Relaxed structures from a DFT study of an N vacancy near the interface of Si3N4 on Si(001)

They can include metastable forms and reference structures, such as a clean host or a free molecule. Learned potentials proposed many of the starting structures, and made any amorphous part.

A reaction's end (H20N71Si163, charge +1), relaxed in HSE06:
254
Lattice="11.5491 0 0 0 11.5491 0 0.5542 0.4135 28.1478" pbc="T T T"
N 6.857 3.529 0.031
Si 6.554 8.943 0.038
N 11.403 5.003 0.095
N 6.546 10.63 0.122
H 0.076 5.981 0.229
N 4.036 3.94 0.465
N 4.154 0.224 0.574
Si 9.706 0.448 0.798
Si 9.924 4.545 0.98
Si 9.71 8.463 0.97
Si 2.481 3.462 1.14
Si 5.637 3.802 1.211
Si 2.548 11.523 1.238
Si 2.822 7.729 1.344
Si 5.641 11.412 1.41
Si 5.213 7.835 1.559
Si 9.966 2.364 2.212
Si 2.129 5.665 2.341
Si 9.775 6.387 2.37
Si 5.889 5.809 2.508
Si 9.632 10.205 2.481
Si 5.992 1.919 2.571
Si 2.173 9.645 2.583
Si 2.272 1.811 2.703
Si 5.72 9.683 2.933
Si 8.038 2.17 3.716
Si 0.192 6.065 3.695
Si 0.205 2.16 3.78
Si 7.88 6.057 3.767
Si 0.105 9.894 3.761
Si 3.97 5.781 3.883
Si 7.83 9.858 3.952
Si 4.151 1.944 4.052
Si 3.846 9.748 4.224
Si 0.193 4.122 5.101
Si 7.938 4.089 5.109
Si 0.178 7.938 5.133
Si 0.175 0.238 5.182
Si 7.903 0.284 5.216
Si 7.863 7.896 5.235
Si 4.058 3.941 5.299
Si 3.96 7.71 5.312
Si 4.014 0.139 5.49
Si 9.84 4.074 6.504
Si 9.822 7.876 6.543
Si 9.823 0.2 6.585
Si 2.073 4.05 6.556
Si 6.034 4.05 6.555
Si 2.033 7.864 6.606
Si 5.942 7.857 6.592
Si 2.021 0.223 6.678
Si 6.024 0.207 6.673
Si 9.829 2.169 7.901
Si 9.831 5.965 7.921
Si 9.825 9.794 7.931
Si 2.053 2.173 7.977
Si 5.994 2.166 7.97
Si 2.07 5.952 7.953
Si 5.986 5.953 7.953
Si 2.082 9.79 7.961
Si 5.989 9.781 7.959
Si 4.025 2.177 9.281
Si 7.931 2.172 9.298
Si 11.7 2.175 9.336
Si 4.028 5.982 9.278
Si 7.913 5.973 9.299
Si 11.725 5.956 9.326
Si 4.037 9.803 9.288
Si 7.907 9.779 9.316
Si 11.732 9.774 9.335
Si 4.04 0.21 10.583
Si 7.917 0.214 10.595
Si 11.733 0.203 10.614
Si 4.022 4.091 10.668
Si 7.902 4.084 10.692
Si 11.731 4.084 10.727
Si 11.746 7.849 10.724
Si 4.042 7.882 10.681
Si 7.912 7.864 10.702
Si 2.124 0.238 11.94
Si 5.974 0.254 11.91
Si 5.944 4.099 12.024
Si 9.825 11.711 11.966
Si 2.13 4.11 12.074
Si 9.812 4.101 12.072
Si 9.822 7.838 12.091
Si 2.138 7.866 12.092
Si 5.971 7.866 12.053
Si 6.053 9.893 13.247
Si 2.168 2.135 13.336
Si 5.909 2.147 13.314
Si 9.823 2.097 13.267
Si 2.102 9.891 13.308
Si 9.83 9.808 13.366
Si 5.942 5.957 13.493
Si 9.801 5.965 13.545
Si 2.165 5.97 13.562
Si 7.879 2.036 14.543
Si 4.104 10.004 14.501
Si 11.756 2.098 14.589
Si 7.908 9.777 14.703
Si 11.763 9.829 14.736
Si 4.036 2.248 14.783
Si 7.835 5.877 14.901
Si 11.754 5.989 14.904
Si 4.099 5.994 15.01
Si 4.161 8.234 15.943
Si 4.125 0.265 16.031
Si 11.582 0.275 16.04
Si 7.911 11.755 15.973
Si 7.881 3.769 16.067
Si 11.703 3.905 16.052
Si 7.791 7.889 16.143
Si 11.84 7.985 16.218
Si 4.098 3.984 16.465
Si 2.067 11.461 17.086
H 9.645 9.821 17.151
Si 9.807 3.204 17.281
Si 9.761 8.325 17.302
Si 9.707 0.738 17.419
Si 2.368 8.56 17.359
Si 6.071 11.707 17.403
Si 1.944 3.704 17.533
Si 5.92 8.537 17.466
Si 6.192 3.249 17.647
H 2.077 2.202 17.851
N 6.085 10.138 18.179
N 2.076 10.16 18.195
N 6.267 1.573 18.452
N 2.772 7.353 18.523
N 5.646 7.37 18.721
H 6.395 6.695 18.829
H 0.503 0.886 18.866
N 9.783 4.027 18.859
H 11.598 7.196 18.878
H 6.8 10.085 18.915
N 6.649 4.335 18.963
N 1.333 4.526 18.984
N 4.016 5.079 19.443
Si 4.188 6.808 19.41
Si 1.365 7.309 19.538
N 11.083 9.904 19.494
Si 9.803 8.672 19.613
Si 9.827 11.121 19.58
Si 8.223 4.064 19.694
Si 11.311 4.184 19.74
Si 1.213 10.147 19.772
N 8.649 9.958 20.077
Si 6.403 1.689 20.227
Si 5.364 4.28 20.204
Si 2.473 4.909 20.288
Si 11.93 1.12 20.351
N 1.679 8.732 20.489
N 7.805 2.626 20.636
N 11.898 2.786 20.599
N 5.087 2.687 20.709
N 10.357 0.596 20.81
N 1.745 6.344 20.841
H 3.995 10.264 20.888
N 1.539 11.477 20.885
N 9.302 7.719 20.988
H 9.763 1.357 21.138
N 8.398 5.042 21.106
H 6.081 8.619 21.099
N 10.968 5.022 21.249
N 4.159 7.157 21.177
N 5.986 0.544 21.5
Si 2.589 7.742 21.526
H 6.518 5.768 21.612
Si 8.322 9.152 21.611
N 5.776 5.084 21.672
Si 9.62 6.124 21.698
N 3.081 4.354 21.813
N 6.599 9.185 21.767
N 3.984 10.388 21.899
Si 11.223 3.462 22.031
Si 8.268 3.597 22.024
Si 4.877 1.767 22.166
Si 4.279 5.689 22.216
Si 5.698 10.557 22.309
Si 2.648 11.446 22.279
N 3.166 1.55 22.37
N 9.752 2.793 22.412
H 11.585 8.762 22.512
Si 2.503 3.082 22.837
H 10.992 11.505 22.825
N 11.304 7.946 23.04
N 2.405 8.092 23.11
N 0.812 3.006 23.183
N 8.963 9.515 23.222
N 9.3 6.394 23.427
N 7.967 3.801 23.734
N 5.435 2.013 23.817
Si 9.82 8.068 23.834
N 2.098 10.829 23.843
N 10.883 11.494 23.837
N 8.217 0.933 23.868
Si 9.084 2.412 23.934
N 4.217 5.933 23.914
Si 1.106 7.417 23.927
N 6.052 10.807 24.012
N 1.367 5.776 24.082
Si 9.22 11.062 24.187
H 4.425 7.914 24.261
Si 2.661 9.238 24.339
N 3.071 3.509 24.373
Si 6.582 0.865 24.454
H 0.609 5.268 24.527
Si 8.391 5.317 24.496
Si 2.828 5.186 24.746
N 4.294 8.816 24.706
Si 11.985 2.736 24.827
Si 0.789 11.529 24.794
N 7.042 6.289 24.894
Si 5.492 5.628 25.02
N 10.279 2.514 25.074
Si 4.459 2.776 25.07
N 1.392 8.419 25.323
Si 5.557 9.757 25.301
N 1.285 1.479 25.534
N 10.092 8.394 25.553
N 5.223 4.127 25.784
N 11.955 4.08 25.884
N 8.791 10.821 25.857
N 9.121 4.881 26.022
N 6.571 0.999 26.192
N 11.892 10.702 26.164
N 3.919 1.712 26.312
Si 10.318 3.723 26.256
N 6.976 8.827 26.289
Si 11.656 9.028 26.267
Si 8.813 9.213 26.358
N 2.811 5.328 26.483
Si 6.764 7.063 26.451
N 4.752 10.565 26.535
N 5.189 6.503 26.563
Si 2.303 1.706 26.942
Si 5.035 0.621 27.005
H 4.038 10.027 27.004
Si 7.996 11.927 27.036
Si 4.435 5.05 27.067
Si 1.418 4.56 27.154
H 10.282 3.247 27.64
Si 8.581 5.078 27.688
N 7.785 6.576 27.698
Si 11.995 11.063 27.839
N 9.034 1.316 27.897
N 2.063 3.174 27.935
N 11.598 9.236 28.032
N 2.03 11.88 28.004
H 7.747 2.975 28.123
H 8.376 7.31 28.075
H 2.999 8.331 28.063
N 8.836 8.991 28.065
